Relaxed point defects in Sc2Zr3N4 (P-3m1)

Each is one defect in a periodic cell, named by the atoms that it adds and removes. Nearby atoms may have rearranged, and its site needn't be the most stable one. Unless it was free, the lattice is the bulk crystal's, which may come from another functional.

One interstitial He atom (HeN28Sc14Zr21, net moment 2 μB), relaxed in r2SCAN with the lattice free:
64
Lattice="6.4624 5.5966 0 -4.8468 -13.9914 0 -6.4624 -5.5966 -13.1259" pbc="T T T"
N -8.085 -15.847 -11.879
N -6.465 -13.051 -11.887
N -4.853 -10.249 -11.887
N -3.235 -7.451 -11.877
N -6.465 -7.448 -11.879
N -4.848 -4.651 -11.887
N -1.616 -4.656 -11.879
Sc -6.466 -14.928 -10.52
Sc -4.85 -12.115 -10.516
Sc -6.478 -9.309 -10.52
Sc -3.224 -9.313 -10.522
Sc -4.852 -6.53 -10.522
Sc -1.628 -6.511 -10.522
Sc -3.222 -3.713 -10.52
N -4.852 -8.367 -9.264
N -1.633 -8.395 -9.264
N -3.219 -5.593 -9.264
N -1.619 -2.787 -9.266
N -4.851 -13.949 -9.248
N -6.438 -11.197 -9.248
N -3.261 -11.199 -9.248
Zr -6.564 -13.108 -7.996
Zr -4.853 -10.135 -7.996
Zr 1.713 0.889 -7.996
Zr -8.093 -15.87 -7.936
Zr -3.235 -7.451 -7.942
Zr -1.592 -4.651 -7.936
Zr -0.019 -1.833 -7.936
He -4.85 -12.115 -7.211
Zr -6.47 -14.914 -5.254
Zr -3.234 -9.315 -5.261
Zr -1.621 -6.519 -5.261
Zr -0.002 -3.716 -5.254
Zr 1.613 -0.923 -5.261
Zr 3.231 1.873 -5.254
Zr -4.85 -12.115 -5.15
N -4.85 -13.978 -3.919
N -3.237 -11.184 -3.919
N -1.619 -8.384 -3.942
N -3.235 -5.586 -3.942
N -0.001 -5.587 -3.919
N -1.619 -2.787 -3.943
N 1.613 -2.787 -3.942
Sc -1.62 -10.251 -2.684
Sc -3.235 -7.451 -2.69
Sc -0.014 -7.457 -2.672
Sc -1.617 -4.653 -2.684
Sc 1.613 -4.641 -2.672
Sc -0.004 -1.853 -2.684
Sc 1.622 0.937 -2.672
N -3.233 -9.317 -1.311
N -0.003 -9.317 -1.312
N -1.62 -6.517 -1.311
N 1.612 -6.519 -1.3
N -0.004 -3.721 -1.312
N 1.612 -0.924 -1.311
N 3.228 1.877 -1.312
Zr -4.851 -13.982 -0.035
Zr -3.233 -11.182 -0.035
Zr -1.621 -8.384 -0.035
Zr -0.005 -5.584 -0.035
Zr 1.613 -2.786 -0.035
Zr 3.228 0.009 -0.035
Zr 4.843 2.809 -0.037

One interstitial Mg atom (MgN36Sc18Zr27), relaxed in r2SCAN with the lattice free:
82
Lattice="-4.874 -8.4419 0 0 16.8839 0 0 28.1398 -13.1629" pbc="T T T"
N -4.873 17.823 -11.893
N -3.245 20.643 -11.893
N -4.873 23.459 -11.901
N -1.626 23.456 -11.901
N -3.252 26.267 -11.901
N -4.873 29.08 -11.901
N -1.628 29.085 -11.893
N -3.246 31.898 -11.901
N -1.62 34.709 -11.901
Sc -4.873 15.914 -10.557
Sc -1.592 21.597 -10.557
Sc -3.28 30.039 -10.557
Sc -3.246 18.764 -10.54
Sc -4.873 21.582 -10.54
Sc -3.249 24.393 -10.523
Sc -4.873 27.206 -10.523
Sc -1.626 27.206 -10.54
Sc -1.623 32.835 -10.523
N -4.873 14.075 -9.282
N -3.214 16.887 -9.286
N -1.605 19.674 -9.286
N -3.265 22.548 -9.286
N -1.659 25.329 -9.286
N -3.267 28.115 -9.286
N -1.608 30.99 -9.286
N -4.873 19.703 -9.243
N -4.873 25.331 -9.242
Zr -4.873 17.647 -8.103
Zr -3.092 20.731 -8.103
Zr -1.78 29.173 -8.103
Zr -1.613 17.821 -7.954
Zr -4.873 23.468 -7.954
Zr -3.259 26.263 -7.954
Zr -4.873 12.223 -7.937
Zr -3.269 15.001 -7.937
Zr -1.603 23.443 -7.936
Mg -4.873 19.703 -6.589
Zr -3.269 7.521 -5.242
Zr -4.873 10.299 -5.242
Zr -3.259 13.143 -5.224
Zr -4.873 15.938 -5.224
Zr -1.603 15.963 -5.242
Zr -1.613 21.585 -5.224
Zr -4.873 4.875 -5.075
Zr -1.78 10.233 -5.075
Zr -3.092 18.675 -5.075
N -4.873 2.819 -3.936
N -3.214 5.635 -3.892
N -4.873 8.447 -3.896
N -1.608 8.416 -3.892
N -3.267 11.291 -3.892
N -4.873 14.075 -3.937
N -1.659 14.077 -3.892
N -3.265 16.858 -3.892
N -1.605 19.732 -3.892
Sc -1.623 6.571 -2.655
Sc -4.873 12.2 -2.655
Sc -3.249 15.013 -2.655
Sc -4.873 0.94 -2.638
Sc -3.246 3.758 -2.638
Sc -4.873 6.608 -2.621
Sc -3.28 9.367 -2.621
Sc -1.626 12.2 -2.638
Sc -1.592 17.809 -2.621
N -4.873 -0.937 -1.277
N -3.245 1.879 -1.285
N -4.873 4.699 -1.285
N -1.62 4.697 -1.277
N -3.246 7.508 -1.277
N -4.873 10.326 -1.277
N -1.628 10.321 -1.285
N -3.252 13.139 -1.277
N -1.626 15.95 -1.277
Zr -4.873 -2.809 -0.008
Zr -3.248 0.006 -0.008
Zr -4.873 2.819 -0.009
Zr -1.624 2.818 -0.008
Zr -3.25 5.633 -0.008
Zr -4.873 8.447 -0.007
Zr -1.624 8.448 -0.008
Zr -3.248 11.26 -0.008
Zr -1.622 14.075 -0.008

One interstitial Li atom (LiN36Sc18Zr27), relaxed in r2SCAN with the lattice free:
82
Lattice="-4.8651 -8.4265 0 0 16.8531 0 0 28.0885 -13.1099" pbc="T T T"
N -4.864 17.783 -11.845
N -3.238 20.599 -11.845
N -4.864 23.409 -11.849
N -1.62 23.406 -11.845
N -3.245 26.213 -11.849
N -4.864 29.024 -11.845
N -1.625 29.026 -11.845
N -3.243 31.832 -11.845
N -1.618 34.64 -11.849
Sc -4.864 15.896 -10.482
Sc -3.241 18.724 -10.492
Sc -4.864 21.535 -10.492
Sc -1.604 21.543 -10.482
Sc -3.239 24.34 -10.474
Sc -4.864 27.156 -10.474
Sc -1.622 27.15 -10.492
Sc -3.26 29.97 -10.482
Sc -1.625 32.767 -10.474
N -4.864 14.043 -9.215
N -3.227 16.856 -9.225
N -1.617 19.645 -9.225
N -4.864 19.661 -9.226
N -3.254 22.481 -9.225
N -4.864 25.278 -9.215
N -1.636 25.283 -9.225
N -3.247 28.072 -9.225
N -1.609 30.908 -9.225
Zr -4.864 17.718 -7.997
Zr -3.182 20.632 -7.997
Zr -1.681 29.059 -7.997
Zr -4.864 12.179 -7.886
Zr -3.25 14.975 -7.886
Zr -1.608 17.781 -7.926
Zr -4.864 23.42 -7.926
Zr -1.613 23.402 -7.886
Zr -3.255 26.208 -7.926
Li -4.864 19.661 -6.228
Zr -3.264 7.502 -5.222
Zr -4.864 10.273 -5.222
Zr -3.255 13.114 -5.2
Zr -4.864 15.901 -5.2
Zr -1.599 15.928 -5.222
Zr -1.608 21.541 -5.2
Zr -4.864 4.859 -5.132
Zr -1.776 10.208 -5.132
Zr -3.087 18.635 -5.132
N -4.864 2.808 -4.017
N -3.212 5.615 -3.89
N -4.864 8.425 -3.888
N -1.604 8.4 -3.89
N -3.256 11.262 -3.89
N -4.864 14.043 -3.919
N -1.651 14.041 -3.89
N -3.259 16.827 -3.89
N -1.607 19.688 -3.89
Sc -4.864 0.936 -2.654
Sc -3.243 3.744 -2.654
Sc -1.62 12.17 -2.654
Sc -4.864 6.578 -2.628
Sc -1.623 6.554 -2.645
Sc -3.264 9.349 -2.628
Sc -4.864 12.168 -2.645
Sc -3.24 14.981 -2.645
Sc -1.599 17.776 -2.628
N -4.864 -0.938 -1.279
N -3.244 1.872 -1.288
N -4.864 4.679 -1.288
N -1.62 4.681 -1.279
N -3.24 7.488 -1.277
N -4.864 10.301 -1.277
N -1.62 10.299 -1.288
N -3.243 13.107 -1.279
N -1.624 15.914 -1.277
Zr -4.864 -2.81 -0.006
Zr -3.243 0 -0.007
Zr -4.864 2.808 -0.009
Zr -1.622 2.807 -0.007
Zr -3.244 5.615 -0.007
Zr -4.864 8.425 -0.013
Zr -1.62 8.427 -0.007
Zr -3.241 11.234 -0.007
Zr -1.62 14.042 -0.007

One interstitial B atom (BN36Sc18Zr27), relaxed in r2SCAN with the lattice free:
82
Lattice="-4.843 -8.3882 0 0 16.7765 0 0 27.9608 -13.1669" pbc="T T T"
Zr -4.842 30.762 -13.15
N -4.842 17.71 -11.908
N -3.224 20.512 -11.908
N -4.842 23.309 -11.905
N -1.614 23.306 -11.893
N -3.231 26.1 -11.905
N -4.842 28.898 -11.893
N -1.617 28.9 -11.908
N -3.228 31.694 -11.893
N -1.611 34.488 -11.905
Sc -4.842 15.84 -10.509
Sc -3.231 18.648 -10.54
Sc -4.842 21.438 -10.54
Sc -1.605 21.446 -10.509
Sc -3.22 24.233 -10.523
Sc -4.842 27.043 -10.523
Sc -1.61 27.036 -10.54
Sc -3.236 29.835 -10.509
Sc -1.621 32.621 -10.523
N -4.842 19.578 -9.376
N -4.842 13.986 -9.258
N -3.213 16.787 -9.274
N -1.611 19.562 -9.274
N -3.24 22.384 -9.274
N -4.842 25.17 -9.258
N -1.628 25.175 -9.274
N -3.23 27.95 -9.274
N -1.601 30.772 -9.274
Zr -4.842 17.697 -7.993
Zr -1.599 17.706 -7.971
Zr -3.214 20.518 -7.993
Zr -4.842 23.322 -7.971
Zr -3.242 26.094 -7.971
Zr -1.628 28.906 -7.993
Zr -4.842 12.122 -7.915
Zr -3.228 14.917 -7.915
Zr -1.613 23.306 -7.914
B -4.842 19.578 -6.591
Zr -3.228 7.461 -5.268
Zr -4.842 10.257 -5.268
Zr -1.613 15.85 -5.268
Zr -4.842 4.682 -5.189
Zr -1.628 10.249 -5.189
Zr -3.242 13.062 -5.211
Zr -4.842 15.833 -5.211
Zr -3.214 18.637 -5.189
Zr -1.599 21.45 -5.211
N -3.213 5.592 -3.908
N -4.842 8.393 -3.924
N -1.601 8.383 -3.908
N -3.23 11.205 -3.908
N -4.842 13.985 -3.924
N -1.628 13.98 -3.908
N -3.24 16.771 -3.908
N -1.611 19.593 -3.908
N -4.842 2.801 -3.807
Sc -4.842 6.538 -2.673
Sc -1.621 6.534 -2.659
Sc -3.236 9.321 -2.673
Sc -4.842 12.112 -2.659
Sc -3.22 14.922 -2.659
Sc -1.605 17.709 -2.673
Sc -4.842 0.941 -2.642
Sc -3.231 3.731 -2.642
Sc -1.61 12.12 -2.642
N -4.842 -0.93 -1.277
N -3.224 1.867 -1.274
N -4.842 4.669 -1.274
N -1.611 4.667 -1.277
N -3.228 7.461 -1.289
N -4.842 10.258 -1.289
N -1.617 10.255 -1.274
N -3.231 13.055 -1.277
N -1.614 15.849 -1.289
Zr -4.842 -2.791 -0.008
Zr -3.227 0.007 -0.008
Zr -1.614 2.799 -0.008
Zr -3.23 5.597 -0.008
Zr -4.842 8.393 -0.032
Zr -1.614 8.395 -0.008
Zr -3.227 11.188 -0.008
Zr -1.611 13.985 -0.008

One interstitial F atom (FN36Sc18Zr27), relaxed in r2SCAN with the lattice free:
82
Lattice="-4.8343 -8.3733 0 0 16.7465 0 0 27.9109 -13.1512" pbc="T T T"
Zr -4.833 19.537 -13.129
Zr -3.228 22.324 -13.1
Zr -4.833 25.119 -13.122
Zr -1.61 25.126 -13.1
Zr -3.216 27.906 -13.1
Zr -4.833 30.701 -13.108
Zr -1.605 30.697 -13.1
Zr -3.222 33.499 -13.1
Zr -1.617 36.28 -13.1
N -4.833 17.678 -11.832
N -3.224 20.466 -11.832
N -4.833 23.252 -11.82
N -1.61 23.258 -11.826
N -3.217 26.052 -11.82
N -4.833 28.84 -11.826
N -1.609 28.839 -11.832
N -3.222 31.631 -11.826
N -1.616 34.425 -11.82
Sc -3.217 18.603 -10.478
Sc -4.833 21.403 -10.478
Sc -3.218 24.186 -10.465
Sc -4.833 26.984 -10.465
Sc -1.615 26.977 -10.478
Sc -1.615 32.559 -10.465
Sc -4.833 15.818 -10.442
Sc -1.613 21.396 -10.442
Sc -3.22 29.769 -10.442
N -4.833 19.537 -9.25
N -4.833 13.954 -9.192
N -3.222 16.746 -9.203
N -1.612 19.536 -9.203
N -3.223 22.327 -9.203
N -4.833 25.119 -9.216
N -1.61 25.12 -9.203
N -3.221 27.91 -9.203
N -1.61 30.7 -9.203
Zr -4.833 12.096 -7.865
Zr -3.224 14.883 -7.865
Zr -4.833 17.712 -7.88
Zr -1.607 17.674 -7.899
Zr -3.254 20.449 -7.88
Zr -4.833 23.263 -7.899
Zr -1.608 23.257 -7.865
Zr -3.226 26.047 -7.899
Zr -1.579 28.822 -7.88
N -4.833 19.537 -6.465
Zr -4.833 4.699 -5.278
Zr -1.653 10.209 -5.278
Zr -3.18 18.582 -5.278
Zr -3.231 7.447 -5.225
Zr -4.833 10.223 -5.225
Zr -3.228 13.027 -5.175
Zr -4.833 15.809 -5.175
Zr -1.602 15.82 -5.225
Zr -1.605 21.401 -5.175
N -3.24 5.556 -3.869
N -4.833 8.372 -3.9
N -1.597 8.4 -3.869
N -3.191 11.16 -3.869
N -1.593 13.929 -3.869
N -4.833 13.954 -3.872
N -3.235 16.774 -3.869
N -1.642 19.534 -3.869
F -4.833 2.79 -3.64
Sc -4.833 6.503 -2.631
Sc -1.616 6.515 -2.621
Sc -3.215 9.307 -2.631
Sc -4.833 12.087 -2.621
Sc -3.216 14.888 -2.621
Sc -1.618 17.68 -2.631
Sc -4.833 0.815 -2.528
Sc -3.123 3.778 -2.528
Sc -1.71 12.151 -2.528
N -4.833 -0.927 -1.259
N -3.233 1.866 -1.26
N -4.833 4.638 -1.26
N -1.615 4.648 -1.259
N -1.599 10.239 -1.26
N -3.218 13.022 -1.259
N -3.223 7.442 -1.246
N -4.833 10.232 -1.246
N -1.61 15.815 -1.246

One interstitial P atom (N36PSc18Zr27), relaxed in r2SCAN with the lattice free:
82
Lattice="-4.8498 -8.4001 0 0 16.8002 0 0 28.0003 -13.2405" pbc="T T T"
Zr -4.849 30.805 -13.236
N -4.849 17.731 -11.991
N -3.225 20.543 -11.991
N -4.849 23.344 -11.983
N -1.617 23.339 -11.973
N -3.237 26.136 -11.983
N -4.849 28.938 -11.973
N -1.623 28.943 -11.991
N -3.231 31.739 -11.973
N -1.611 34.536 -11.983
Sc -4.849 15.85 -10.607
Sc -3.23 18.671 -10.631
Sc -4.849 21.475 -10.631
Sc -1.596 21.483 -10.607
Sc -3.228 24.27 -10.588
Sc -4.849 27.077 -10.588
Sc -1.618 27.071 -10.631
Sc -3.252 29.883 -10.607
Sc -1.62 32.67 -10.588
N -4.849 19.605 -9.495
N -3.212 16.803 -9.355
N -1.604 19.589 -9.355
N -3.24 22.424 -9.355
N -1.636 25.203 -9.355
N -3.244 27.989 -9.355
N -1.608 30.824 -9.355
N -4.849 14.005 -9.337
N -4.849 25.205 -9.298
Zr -4.849 17.665 -8.141
Zr -3.168 20.576 -8.141
Zr -1.68 28.976 -8.141
Zr -4.849 12.149 -7.986
Zr -3.241 14.934 -7.986
Zr -1.605 17.733 -8.007
Zr -1.607 23.334 -7.986
Zr -4.849 23.351 -8.007
Zr -3.243 26.133 -8.007
P -4.849 19.605 -6.635
Zr -3.241 7.477 -5.285
Zr -4.849 10.262 -5.285
Zr -3.243 13.078 -5.263
Zr -4.849 15.86 -5.263
Zr -1.607 15.877 -5.285
Zr -1.605 21.478 -5.263
Zr -4.849 4.746 -5.13
Zr -1.68 10.235 -5.13
Zr -3.168 18.635 -5.129
N -4.849 14.005 -3.972
N -3.212 5.607 -3.915
N -4.849 8.405 -3.933
N -1.608 8.387 -3.915
N -3.244 11.221 -3.915
N -1.636 14.007 -3.915
N -3.24 16.787 -3.915
N -1.604 19.622 -3.915
N -4.849 2.805 -3.775
Sc -1.62 6.541 -2.682
Sc -4.849 6.561 -2.664
Sc -3.252 9.327 -2.664
Sc -4.849 12.134 -2.682
Sc -3.228 14.941 -2.682
Sc -1.596 17.727 -2.664
Sc -4.849 0.936 -2.64
Sc -3.23 3.74 -2.64
Sc -1.618 12.14 -2.64
N -4.849 -0.934 -1.287
N -3.225 1.868 -1.28
N -4.849 4.68 -1.28
N -1.611 4.675 -1.287
N -3.231 7.471 -1.298
N -4.849 10.273 -1.298
N -1.623 10.268 -1.28
N -3.237 13.075 -1.287
N -1.617 15.871 -1.298
Zr -4.849 -2.795 -0.015
Zr -3.232 0.006 -0.015
Zr -1.616 2.804 -0.015
Zr -3.233 5.605 -0.015
Zr -4.849 8.405 -0.034
Zr -1.616 8.406 -0.015
Zr -3.232 11.204 -0.015
Zr -1.615 14.005 -0.015

One interstitial C atom (CN36Sc18Zr27, net moment 1.3 μB), relaxed in r2SCAN with the lattice free:
82
Lattice="-4.8379 -8.3795 0 0 16.759 0 0 27.9317 -13.15" pbc="T T T"
Zr -4.837 30.724 -13.138
N -4.837 17.687 -11.886
N -3.223 20.483 -11.886
N -4.837 23.277 -11.882
N -1.611 23.275 -11.873
N -3.226 26.067 -11.882
N -4.837 28.862 -11.873
N -1.613 28.863 -11.886
N -3.225 31.654 -11.873
N -1.61 34.447 -11.882
Sc -4.837 15.827 -10.488
Sc -3.223 18.619 -10.517
Sc -4.837 21.414 -10.517
Sc -1.612 21.413 -10.488
Sc -3.218 24.203 -10.5
Sc -4.837 27.007 -10.5
Sc -1.613 26.999 -10.517
Sc -3.224 29.793 -10.488
Sc -1.618 32.582 -10.5
N -4.837 19.551 -9.351
N -3.215 16.759 -9.252
N -1.608 19.543 -9.252
N -3.23 22.352 -9.252
N -1.621 25.138 -9.252
N -3.229 27.922 -9.252
N -1.606 30.732 -9.252
N -4.837 13.965 -9.235
N -4.837 25.137 -9.241
Zr -4.837 17.718 -7.951
Zr -3.249 20.468 -7.951
Zr -1.587 28.847 -7.951
Zr -4.837 12.098 -7.911
Zr -3.221 14.898 -7.911
Zr -1.605 17.685 -7.946
Zr -4.837 23.283 -7.946
Zr -1.616 23.277 -7.911
Zr -3.231 26.064 -7.946
C -4.837 19.551 -6.579
Zr -4.837 4.626 -5.207
Zr -3.221 7.445 -5.247
Zr -4.837 10.245 -5.247
Zr -1.587 10.255 -5.207
Zr -3.231 13.038 -5.212
Zr -4.837 15.819 -5.212
Zr -1.616 15.825 -5.247
Zr -3.249 18.634 -5.207
Zr -1.605 21.417 -5.212
N -3.215 5.585 -3.906
N -4.837 8.378 -3.923
N -1.606 8.371 -3.906
N -3.229 11.18 -3.906
N -4.837 13.965 -3.917
N -1.621 13.964 -3.906
N -3.23 16.75 -3.906
N -1.608 19.56 -3.906
N -4.837 2.792 -3.807
Sc -4.837 6.516 -2.67
Sc -1.618 6.52 -2.658
Sc -3.224 9.309 -2.67
Sc -4.837 12.095 -2.658
Sc -3.218 14.9 -2.658
Sc -1.612 17.689 -2.67
Sc -4.837 0.929 -2.641
Sc -3.223 3.724 -2.641
Sc -1.613 12.103 -2.641
N -4.837 -0.934 -1.276
N -3.223 1.86 -1.272
N -4.837 4.656 -1.272
N -1.61 4.655 -1.276
N -3.225 7.448 -1.285
N -4.837 10.24 -1.285
N -1.613 10.239 -1.272
N -3.226 13.035 -1.276
N -1.611 15.827 -1.285
Zr -4.837 -2.794 -0.004
Zr -3.223 0.001 -0.004
Zr -1.613 2.79 -0.004
Zr -3.226 5.585 -0.004
Zr -4.837 8.378 -0.02
Zr -1.613 8.38 -0.004
Zr -3.223 11.17 -0.004
Zr -1.61 13.965 -0.004

One interstitial O atom (N36OSc18Zr27, net moment 1.2 μB), relaxed in r2SCAN with the lattice free:
82
Lattice="-4.8305 -8.3666 0 0 16.7332 0 0 27.8887 -13.1414" pbc="T T T"
N -4.829 17.649 -11.9
N -3.219 20.446 -11.897
N -4.823 23.223 -11.897
N -1.616 23.223 -11.897
N -3.219 26.009 -11.894
N -1.604 28.808 -11.894
N -3.219 31.594 -11.9
N -1.61 34.382 -11.9
N -0.005 37.175 -11.894
Sc -1.577 21.349 -10.567
Sc -3.219 24.194 -10.567
Sc -0.031 29.716 -10.567
Sc -3.219 18.584 -10.521
Sc -0.004 24.154 -10.521
Sc -1.604 26.943 -10.528
Sc -3.219 29.74 -10.528
Sc -1.605 32.521 -10.521
Sc -0.004 35.309 -10.528
O -3.219 22.297 -9.403
N -3.219 16.72 -9.26
N -4.825 19.52 -9.285
N -1.614 19.52 -9.285
N -0.011 22.296 -9.285
N -4.822 25.077 -9.285
N -1.617 25.077 -9.285
N -3.219 27.875 -9.274
N -1.597 30.663 -9.285
Zr -4.828 12.07 -7.969
Zr -3.219 26.018 -7.969
Zr -1.611 28.804 -7.969
Zr -3.219 14.865 -7.937
Zr -4.826 17.647 -7.937
Zr -1.613 17.647 -7.937
Zr -3.219 20.452 -7.932
Zr -4.817 23.22 -7.932
Zr -1.621 23.22 -7.932
N -3.219 22.297 -6.645
Zr -4.795 4.654 -5.27
Zr -3.219 7.384 -5.27
Zr -1.609 10.212 -5.283
Zr -3.219 13.002 -5.283
Zr -4.827 15.791 -5.264
Zr -1.612 15.791 -5.264
Zr -3.219 18.576 -5.264
Zr 0 18.579 -5.283
Zr -1.644 21.388 -5.27
N -4.829 2.774 -3.95
N -1.608 8.354 -3.95
N -3.219 11.142 -3.961
N -4.828 13.932 -3.95
N -1.611 13.932 -3.95
N -3.219 16.72 -3.951
N -0.001 16.72 -3.95
N -1.61 19.507 -3.95
N -3.219 5.564 -3.884
Sc -3.219 3.701 -2.681
Sc -1.606 6.496 -2.681
Sc -3.219 9.279 -2.708
Sc -0.003 9.285 -2.696
Sc -1.606 12.073 -2.708
Sc -3.219 14.856 -2.696
Sc -0.003 14.863 -2.681
Sc -1.605 17.652 -2.696
Sc -0.002 20.44 -2.708
N -4.83 -0.943 -1.325
N -3.219 1.846 -1.325
N -1.609 4.634 -1.32
N -3.219 7.424 -1.32
N -4.829 10.212 -1.33
N -1.609 10.212 -1.33
N -3.219 13.001 -1.33
N 0 13.001 -1.32
N -1.609 15.79 -1.325
Zr -3.219 11.142 -0.052
Zr -3.219 -0.013 -0.039
Zr -4.828 2.777 -0.048
Zr -1.611 2.777 -0.048
Zr -3.219 5.564 -0.033
Zr -0.001 5.565 -0.048
Zr -4.829 8.351 -0.048
Zr -1.61 8.351 -0.048
Zr -1.607 13.932 -0.048

One interstitial S atom (N36SSc18Zr27), relaxed in r2SCAN with the lattice free:
82
Lattice="-9.6871 0.0047 -0.0112 14.5265 8.4033 0.0411 -24.2261 -14.0434 -13.255" pbc="T T T"
Zr -24.241 -14.004 -13.236
Zr -25.856 -11.204 -13.2
Zr -22.633 -11.206 -13.199
Zr -19.401 -11.201 -13.21
Zr -21.012 -8.389 -13.186
Zr -17.792 -8.392 -13.193
Zr -14.558 -8.398 -13.181
Zr -16.181 -5.597 -13.177
Zr -12.937 -5.597 -13.162
N -24.245 -10.272 -11.929
N -21.012 -10.27 -11.929
N -17.79 -10.274 -11.928
N -19.405 -7.462 -11.92
N -16.176 -7.462 -11.914
N -12.941 -7.464 -11.9
N -14.56 -4.661 -11.898
N -11.331 -4.667 -11.894
N -8.105 -4.668 -11.896
Sc -22.627 -9.335 -10.554
Sc -16.178 -9.345 -10.566
Sc -17.792 -6.535 -10.558
Sc -19.407 -9.35 -10.549
Sc -14.567 -6.534 -10.532
Sc -11.326 -6.542 -10.528
Sc -12.956 -3.728 -10.503
Sc -9.724 -3.743 -10.524
Sc -6.479 -3.739 -10.502
N -17.796 -8.41 -9.372
N -21.017 -8.409 -9.295
N -14.561 -8.409 -9.31
N -16.183 -5.601 -9.281
N -12.945 -5.604 -9.265
N -9.719 -5.606 -9.277
N -11.331 -2.813 -9.274
N -8.106 -2.81 -9.26
N -4.884 -2.812 -9.244
Zr -19.369 -7.503 -7.976
Zr -16.203 -7.509 -8.006
Zr -12.957 -7.488 -7.98
Zr -11.341 -4.676 -7.952
Zr -8.101 -4.675 -7.965
Zr -9.721 -1.856 -7.986
Zr -14.564 -4.677 -7.92
Zr -6.502 -1.872 -7.921
Zr -3.255 -1.839 -7.914
N -3.243 -0.027 -6.592
Zr -9.706 -3.526 -5.367
Zr -3.127 1.81 -5.329
Zr 3.09 1.845 -5.337
Zr -12.934 -3.686 -5.207
Zr -6.462 -3.671 -5.223
Zr -8.095 -0.869 -5.239
Zr -4.823 -0.871 -5.206
Zr -1.648 -0.862 -5.209
Zr -0.019 1.907 -5.201
N -4.854 -2.753 -3.902
N -11.336 -2.738 -3.906
N -8.062 -2.739 -3.916
N -6.471 0.036 -3.898
N -0.012 0.053 -3.882
N -1.607 2.872 -3.874
N 1.578 2.864 -3.883
S 4.829 2.861 -3.939
N -3.242 0.032 -3.817
Sc -9.702 -1.812 -2.655
Sc -6.472 -1.811 -2.649
Sc -3.239 -1.817 -2.619
Sc -4.86 0.87 -2.56
Sc -1.625 0.985 -2.618
Sc 1.602 0.978 -2.634
Sc -0.019 3.783 -2.616
Sc 6.55 3.843 -2.553
Sc 3.113 3.85 -2.55
N -8.09 -0.886 -1.265
N -4.86 -0.901 -1.245
N -1.626 -0.889 -1.247
N -3.233 1.908 -1.228
N -0.017 1.909 -1.242
N 3.202 1.906 -1.224
N 1.586 4.721 -1.224
N 4.825 4.727 -1.22
N 8.066 4.719 -1.222
